Relaxed structures from a DFT study of these cases:
- SiH3Cl adsorbed on Si(100)-(2×1), with one Cl on each dimer atom
- the reaction Cl* + SiH3Cl → H* + SiH2Cl2 on Si(100)-(2×1), with one Cl on each dimer atom
- the reaction SiH3Cl → SiH3* + Cl* (opening one of the surface's Si-Si bonds) on Si(100)-(2×1), with one Cl on each dimer atom

They can include metastable forms and reference structures, such as a clean host or a free molecule. Learned potentials proposed many of the starting structures, and made any amorphous part.

A slab (Cl9H19Si57), relaxed in r2SCAN+rVV10 with the first 32 atoms held:
85
Lattice="10.8715 0 0 0 10.8715 0 0 0 27.5" pbc="T T F"
H 0.805 0.805 6.004
H 6.24 0.804 6
H 1.913 1.913 6.004
H 7.35 1.914 6
H 3.523 3.523 6.004
H 8.958 3.522 6
H 4.63 4.63 6.004
H 10.068 4.632 6
H 0.804 6.24 6
H 6.241 6.241 6.004
H 7.348 7.348 6.004
H 1.914 7.35 6
H 3.522 8.958 6
H 8.959 8.959 6.004
H 4.632 10.068 6
H 10.066 10.066 6.004
Si 0 0 6.927
Si 5.436 0 6.927
Si 2.718 2.718 6.927
Si 8.154 2.718 6.927
Si 0 5.436 6.927
Si 5.436 5.436 6.927
Si 2.718 8.154 6.927
Si 8.154 8.154 6.927
Si 4.077 1.359 8.286
Si 9.513 1.359 8.286
Si 1.359 4.077 8.286
Si 6.795 4.077 8.286
Si 4.077 6.795 8.286
Si 9.513 6.795 8.286
Si 1.359 9.513 8.286
Si 6.795 9.513 8.286
Si 8.132 0.022 9.643
Si 5.458 2.696 9.642
Si 10.85 2.74 9.643
Si 8.176 5.414 9.642
Si 2.696 5.458 9.643
Si 0.022 8.132 9.643
Si 5.414 8.176 9.643
Si 2.74 10.85 9.642
Si 1.359 1.358 10.922
Si 4.078 4.077 10.921
Si 6.796 6.795 10.921
Si 9.512 9.513 10.922
Si 6.794 1.359 11.078
Si 9.512 4.077 11.077
Si 1.359 6.795 11.077
Si 4.077 9.514 11.077
Si 0 0 12.243
Si 2.719 2.717 12.243
Si 5.438 5.435 12.242
Si 8.154 8.154 12.244
Si 5.436 0.001 12.476
Si 8.153 2.718 12.475
Si -0.001 5.437 12.472
Si 2.718 8.155 12.473
Si 9.578 1.293 13.723
Si 4.011 1.426 13.727
Si 1.423 4.01 13.719
Si 6.729 4.143 13.726
Si 4.145 6.731 13.719
Si 9.447 6.861 13.725
Si 6.861 9.447 13.725
Si 1.292 9.578 13.725
Si 2.212 0.504 14.937
Si 0.502 2.216 14.937
Si 4.929 3.226 14.938
Si 3.218 4.937 14.927
Si 7.652 5.939 14.94
Si 5.94 7.649 14.938
Si 10.368 8.656 14.94
Si 8.658 10.368 14.938
Cl 2.709 0 16.871
Cl 8.158 0 16.87
Cl 0.002 2.726 16.866
Cl 5.422 2.739 16.879
Cl 8.153 5.442 16.873
Cl 2.705 5.457 16.853
Cl 5.439 8.144 16.872
Cl 10.864 8.156 16.874
H 2.586 2.578 18.767
H 3.8 4.395 19.829
Si 2.633 3.494 19.924
Cl 0.922 4.638 19.924
H 2.673 2.73 21.189

A slab (Cl9H19Si57), relaxed in r2SCAN+rVV10 with the first 32 atoms held:
85
Lattice="10.8715 0 0 0 10.8715 0 0 0 27.5" pbc="T T F"
H 0.805 0.805 6.004
H 6.24 0.804 6
H 1.913 1.913 6.004
H 7.35 1.914 6
H 3.523 3.523 6.004
H 8.958 3.522 6
H 4.63 4.63 6.004
H 10.068 4.632 6
H 0.804 6.24 6
H 6.241 6.241 6.004
H 7.348 7.348 6.004
H 1.914 7.35 6
H 3.522 8.958 6
H 8.959 8.959 6.004
H 4.632 10.068 6
H 10.066 10.066 6.004
Si 0 0 6.927
Si 5.436 0 6.927
Si 2.718 2.718 6.927
Si 8.154 2.718 6.927
Si 0 5.436 6.927
Si 5.436 5.436 6.927
Si 2.718 8.154 6.927
Si 8.154 8.154 6.927
Si 4.077 1.359 8.286
Si 9.513 1.359 8.286
Si 1.359 4.077 8.286
Si 6.795 4.077 8.286
Si 4.077 6.795 8.286
Si 9.513 6.795 8.286
Si 1.359 9.513 8.286
Si 6.795 9.513 8.286
Si 8.133 0.021 9.643
Si 5.458 2.696 9.641
Si 10.85 2.74 9.643
Si 8.175 5.415 9.642
Si 2.697 5.457 9.642
Si 0.022 8.131 9.642
Si 5.415 8.176 9.642
Si 2.74 10.85 9.642
Si 1.358 1.357 10.922
Si 4.078 4.077 10.922
Si 6.797 6.796 10.921
Si 9.512 9.511 10.922
Si 6.794 1.359 11.077
Si 9.513 4.077 11.076
Si 1.359 6.796 11.077
Si 4.078 9.513 11.077
Si 2.718 2.718 12.242
Si 5.439 5.436 12.242
Si 8.153 8.154 12.246
Si 0.001 10.868 12.244
Si 5.436 0 12.475
Si 8.153 2.718 12.472
Si -0.001 5.437 12.473
Si 2.719 8.154 12.473
Si 9.576 1.291 13.72
Si 4.011 1.425 13.725
Si 1.426 4.014 13.72
Si 6.731 4.144 13.725
Si 4.144 6.73 13.721
Si 9.447 6.86 13.726
Si 6.861 9.448 13.728
Si 1.294 9.577 13.727
Si 2.211 0.507 14.937
Si 0.5 2.216 14.927
Si 4.932 3.224 14.937
Si 3.221 4.935 14.934
Si 7.651 5.939 14.942
Si 5.939 7.65 14.94
Si 10.368 8.657 14.941
Si 8.657 10.37 14.942
Cl 2.698 0.016 16.879
Cl 5.435 2.727 16.871
Cl 10.848 2.723 16.855
Cl 2.711 5.437 16.863
Cl 8.151 5.444 16.876
Cl 5.436 8.148 16.874
Cl 10.862 8.158 16.875
Cl 8.167 10.865 16.88
H 2.796 2.88 18.761
Si 1.921 2.905 19.95
Cl 0.758 4.603 19.876
H 1.029 1.728 19.966
H 2.729 2.958 21.185

A slab (Cl9H19Si57), relaxed in r2SCAN+rVV10 with the first 32 atoms held:
85
Lattice="10.8715 0 0 0 10.8715 0 0 0 27.5" pbc="T T F"
H 0.805 0.805 6.004
H 6.24 0.804 6
H 1.913 1.913 6.004
H 7.35 1.914 6
H 3.523 3.523 6.004
H 8.958 3.522 6
H 4.63 4.63 6.004
H 10.068 4.632 6
H 0.804 6.24 6
H 6.241 6.241 6.004
H 7.348 7.348 6.004
H 1.914 7.35 6
H 3.522 8.958 6
H 8.959 8.959 6.004
H 4.632 10.068 6
H 10.066 10.066 6.004
Si 0 0 6.927
Si 5.436 0 6.927
Si 2.718 2.718 6.927
Si 8.154 2.718 6.927
Si 0 5.436 6.927
Si 5.436 5.436 6.927
Si 2.718 8.154 6.927
Si 8.154 8.154 6.927
Si 4.077 1.359 8.286
Si 9.513 1.359 8.286
Si 1.359 4.077 8.286
Si 6.795 4.077 8.286
Si 4.077 6.795 8.286
Si 9.513 6.795 8.286
Si 1.359 9.513 8.286
Si 6.795 9.513 8.286
Si 8.132 0.022 9.643
Si 5.458 2.697 9.643
Si 10.85 2.74 9.643
Si 8.176 5.414 9.642
Si 2.696 5.458 9.643
Si 0.023 8.132 9.642
Si 5.414 8.176 9.643
Si 2.739 10.85 9.643
Si 1.359 1.36 10.923
Si 4.077 4.077 10.922
Si 6.795 6.794 10.921
Si 9.514 9.513 10.921
Si 6.795 1.359 11.077
Si 9.513 4.077 11.077
Si 1.359 6.795 11.077
Si 4.076 9.513 11.077
Si 0 0 12.244
Si 2.718 2.718 12.244
Si 5.436 5.436 12.244
Si 8.155 8.154 12.24
Si 5.435 0.001 12.472
Si 8.154 2.718 12.474
Si 0 5.435 12.474
Si 2.717 8.154 12.474
Si 9.578 1.293 13.725
Si 4.01 1.424 13.724
Si 1.424 4.011 13.725
Si 6.728 4.141 13.725
Si 4.141 6.729 13.723
Si 9.447 6.86 13.722
Si 6.861 9.447 13.719
Si 1.293 9.578 13.725
Si 2.215 0.502 14.94
Si 0.504 2.213 14.939
Si 4.933 3.219 14.939
Si 3.223 4.931 14.935
Si 7.65 5.939 14.935
Si 5.941 7.651 14.931
Si 10.364 8.658 14.934
Si 8.654 10.369 14.937
Cl 2.723 0.008 16.871
Cl 0.008 2.712 16.873
Cl 5.427 2.722 16.874
Cl 2.73 5.434 16.872
Cl 8.144 5.446 16.872
Cl 5.46 8.17 16.864
Cl 10.858 8.161 16.871
Cl 8.153 10.864 16.87
H 2.447 8.194 18.695
H 4.223 6.932 19.767
Si 3.333 8.107 19.873
Cl 4.492 9.806 19.934
H 2.537 8.043 21.116

A slab (Cl9H19Si57), relaxed in r2SCAN+rVV10 with the first 32 atoms held:
85
Lattice="10.8715 0 0 0 10.8715 0 0 0 27.5" pbc="T T F"
H 0.805 0.805 6.004
H 6.24 0.804 6
H 1.913 1.913 6.004
H 7.35 1.914 6
H 3.523 3.523 6.004
H 8.958 3.522 6
H 4.63 4.63 6.004
H 10.068 4.632 6
H 0.804 6.24 6
H 6.241 6.241 6.004
H 7.348 7.348 6.004
H 1.914 7.35 6
H 3.522 8.958 6
H 8.959 8.959 6.004
H 4.632 10.068 6
H 10.066 10.066 6.004
Si 0 0 6.927
Si 5.436 0 6.927
Si 2.718 2.718 6.927
Si 8.154 2.718 6.927
Si 0 5.436 6.927
Si 5.436 5.436 6.927
Si 2.718 8.154 6.927
Si 8.154 8.154 6.927
Si 4.077 1.359 8.286
Si 9.513 1.359 8.286
Si 1.359 4.077 8.286
Si 6.795 4.077 8.286
Si 4.077 6.795 8.286
Si 9.513 6.795 8.286
Si 1.359 9.513 8.286
Si 6.795 9.513 8.286
Si 8.134 0.021 9.643
Si 5.458 2.696 9.643
Si 10.85 2.74 9.643
Si 8.175 5.415 9.644
Si 2.697 5.457 9.642
Si 0.021 8.131 9.644
Si 5.415 8.175 9.643
Si 2.739 10.85 9.644
Si 1.358 1.359 10.924
Si 4.077 4.078 10.924
Si 6.795 6.795 10.924
Si 9.511 9.513 10.925
Si 6.796 1.359 11.078
Si 9.513 4.076 11.078
Si 1.359 6.794 11.077
Si 4.079 9.512 11.077
Si 10.87 0 12.248
Si 2.716 2.721 12.246
Si 5.437 5.435 12.249
Si 8.151 8.154 12.249
Si 8.154 2.717 12.477
Si 0 5.434 12.476
Si 2.72 8.151 12.473
Si 5.438 10.87 12.474
Si 9.578 1.292 13.733
Si 4.015 1.425 13.721
Si 1.425 4.013 13.733
Si 6.73 4.141 13.73
Si 4.143 6.729 13.73
Si 9.446 6.857 13.727
Si 6.86 9.447 13.734
Si 1.294 9.575 13.723
Si 2.219 0.5 14.931
Si 0.507 2.21 14.944
Si 4.932 3.219 14.944
Si 3.222 4.933 14.947
Si 7.649 5.939 14.944
Si 5.937 7.651 14.949
Si 10.37 8.653 14.937
Si 8.659 10.366 14.948
Cl 0.023 2.686 16.889
Cl 5.427 2.718 16.878
Cl 2.73 5.432 16.883
Cl 8.149 5.442 16.88
Cl 5.435 8.142 16.884
Cl 0.009 8.153 16.866
Cl 8.176 10.849 16.892
Cl 2.735 10.868 16.861
Cl 2.652 8.243 19.455
H 0.34 9.979 19.479
H 2.436 0.187 20.056
Si 1.612 9.844 20.218
H 1.355 9.585 21.649

A slab (Cl9H19Si57), relaxed in r2SCAN+rVV10 with the first 32 atoms held:
85
Lattice="10.8715 0 0 0 10.8715 0 0 0 27.5" pbc="T T F"
H 0.805 0.805 6.004
H 6.24 0.804 6
H 1.913 1.913 6.004
H 7.35 1.914 6
H 3.523 3.523 6.004
H 8.958 3.522 6
H 4.63 4.63 6.004
H 10.068 4.632 6
H 0.804 6.24 6
H 6.241 6.241 6.004
H 7.348 7.348 6.004
H 1.914 7.35 6
H 3.522 8.958 6
H 8.959 8.959 6.004
H 4.632 10.068 6
H 10.066 10.066 6.004
Si 0 0 6.927
Si 5.436 0 6.927
Si 2.718 2.718 6.927
Si 8.154 2.718 6.927
Si 0 5.436 6.927
Si 5.436 5.436 6.927
Si 2.718 8.154 6.927
Si 8.154 8.154 6.927
Si 4.077 1.359 8.286
Si 9.513 1.359 8.286
Si 1.359 4.077 8.286
Si 6.795 4.077 8.286
Si 4.077 6.795 8.286
Si 9.513 6.795 8.286
Si 1.359 9.513 8.286
Si 6.795 9.513 8.286
Si 8.132 0.022 9.642
Si 5.458 2.696 9.642
Si 10.851 2.739 9.643
Si 8.176 5.414 9.643
Si 2.697 5.458 9.642
Si 0.022 8.132 9.643
Si 5.414 8.176 9.643
Si 2.74 10.85 9.643
Si 1.36 1.359 10.924
Si 4.077 4.077 10.922
Si 6.795 6.795 10.922
Si 9.513 9.514 10.921
Si 6.795 1.359 11.077
Si 9.513 4.076 11.077
Si 1.36 6.795 11.076
Si 4.077 9.513 11.078
Si 0 0 12.246
Si 2.72 2.719 12.244
Si 5.435 5.436 12.244
Si 8.154 8.156 12.242
Si 5.436 0.001 12.474
Si 8.155 2.717 12.474
Si 0.002 5.435 12.472
Si 2.718 8.154 12.474
Si 9.578 1.293 13.727
Si 4.012 1.424 13.726
Si 1.425 4.011 13.725
Si 6.729 4.142 13.723
Si 4.141 6.729 13.726
Si 9.448 6.862 13.719
Si 6.861 9.447 13.724
Si 1.294 9.577 13.726
Si 2.214 0.503 14.938
Si 0.504 2.215 14.939
Si 4.933 3.223 14.937
Si 3.22 4.932 14.941
Si 7.651 5.941 14.929
Si 5.94 7.65 14.936
Si 10.369 8.654 14.939
Si 8.659 10.365 14.937
Cl 2.713 0.007 16.873
Cl 0.013 2.722 16.871
Cl 5.44 2.73 16.873
Cl 2.722 5.425 16.876
Cl 8.169 5.46 16.863
Cl 5.448 8.141 16.874
Cl 10.863 8.153 16.872
Cl 8.163 10.859 16.875
H 8.227 2.481 18.739
H 7.033 4.281 19.849
Si 8.2 3.377 19.913
Cl 9.911 4.519 19.893
H 8.18 2.591 21.164

A slab (Cl9H19Si57), relaxed in r2SCAN+rVV10 with the first 32 atoms held:
85
Lattice="10.8715 0 0 0 10.8715 0 0 0 27.5" pbc="T T F"
H 0.805 0.805 6.004
H 6.24 0.804 6
H 1.913 1.913 6.004
H 7.35 1.914 6
H 3.523 3.523 6.004
H 8.958 3.522 6
H 4.63 4.63 6.004
H 10.068 4.632 6
H 0.804 6.24 6
H 6.241 6.241 6.004
H 7.348 7.348 6.004
H 1.914 7.35 6
H 3.522 8.958 6
H 8.959 8.959 6.004
H 4.632 10.068 6
H 10.066 10.066 6.004
Si 0 0 6.927
Si 5.436 0 6.927
Si 2.718 2.718 6.927
Si 8.154 2.718 6.927
Si 0 5.436 6.927
Si 5.436 5.436 6.927
Si 2.718 8.154 6.927
Si 8.154 8.154 6.927
Si 4.077 1.359 8.286
Si 9.513 1.359 8.286
Si 1.359 4.077 8.286
Si 6.795 4.077 8.286
Si 4.077 6.795 8.286
Si 9.513 6.795 8.286
Si 1.359 9.513 8.286
Si 6.795 9.513 8.286
Si 8.133 0.021 9.643
Si 5.458 2.696 9.643
Si 10.851 2.74 9.643
Si 8.175 5.415 9.643
Si 2.697 5.457 9.643
Si 0.021 8.131 9.644
Si 5.415 8.176 9.642
Si 2.739 10.85 9.644
Si 1.357 1.358 10.925
Si 4.077 4.078 10.924
Si 6.796 6.796 10.922
Si 9.511 9.512 10.924
Si 6.795 1.359 11.078
Si 9.514 4.077 11.077
Si 1.359 6.794 11.078
Si 4.078 9.512 11.077
Si 10.869 -0.001 12.248
Si 2.717 2.719 12.247
Si 5.437 5.438 12.246
Si 8.153 8.154 12.25
Si 8.155 2.718 12.474
Si 0 5.435 12.478
Si 2.718 8.152 12.475
Si 5.436 10.87 12.474
Si 9.577 1.292 13.73
Si 4.013 1.423 13.724
Si 1.425 4.012 13.732
Si 6.732 4.144 13.723
Si 4.143 6.73 13.729
Si 9.447 6.86 13.731
Si 6.86 9.448 13.732
Si 1.292 9.576 13.725
Si 2.217 0.498 14.938
Si 0.505 2.21 14.942
Si 4.939 3.219 14.937
Si 3.226 4.93 14.943
Si 7.649 5.94 14.944
Si 5.937 7.652 14.948
Si 10.367 8.659 14.943
Si 8.653 10.37 14.949
Cl 0.002 2.697 16.881
Cl 5.457 2.711 16.863
Cl 2.734 5.427 16.881
Cl 8.142 5.442 16.881
Cl 5.443 8.15 16.883
Cl 10.862 8.168 16.88
Cl 2.724 10.852 16.865
Cl 8.157 10.858 16.886
H 2.791 2.688 18.616
Cl 4.613 0.833 19.887
Si 3.094 2.219 19.982
H 1.909 1.569 20.58
H 3.548 3.344 20.826
